Relaxed surfaces of GeAsTe (Pnna)

Miller indices refer to the conventional cell with roughly a = 5.3 Å, b = 10.6 Å, c = 13.5 Å. A slab's termination, or an adsorbate's site, needn't be the most stable one. Unless it was free, the lattice is the bulk crystal's, which may come from another functional.

A (001) slab (8 As, 8 Ge and 8 Te atoms), relaxed in r2SCAN:
24
Lattice="5.2674 0 0 0 10.5473 0 0 0 24.9437" pbc="T T F"
Te 2.972 3.484 7.121
Te 4.929 7.064 7.121
As 0.387 0.808 7.822
As 2.247 9.74 7.822
Ge 3.951 5.274 8.685
Ge 1.471 2.637 9.059
Ge 1.163 7.911 9.059
Ge 3.951 0 9.447
As 0.389 4.463 10.309
As 2.245 6.085 10.309
Te 2.977 1.803 11.004
Te 4.924 8.744 11.004
Te 0.344 1.803 13.94
Te 2.29 8.744 13.94
As 3.023 4.463 14.635
As 4.879 6.085 14.635
Ge 1.317 0 15.497
Ge 4.105 2.637 15.885
Ge 3.796 7.911 15.885
Ge 1.317 5.274 16.259
As 3.02 0.808 17.121
As 4.881 9.74 17.121
Te 0.338 3.484 17.823
Te 2.295 7.064 17.823
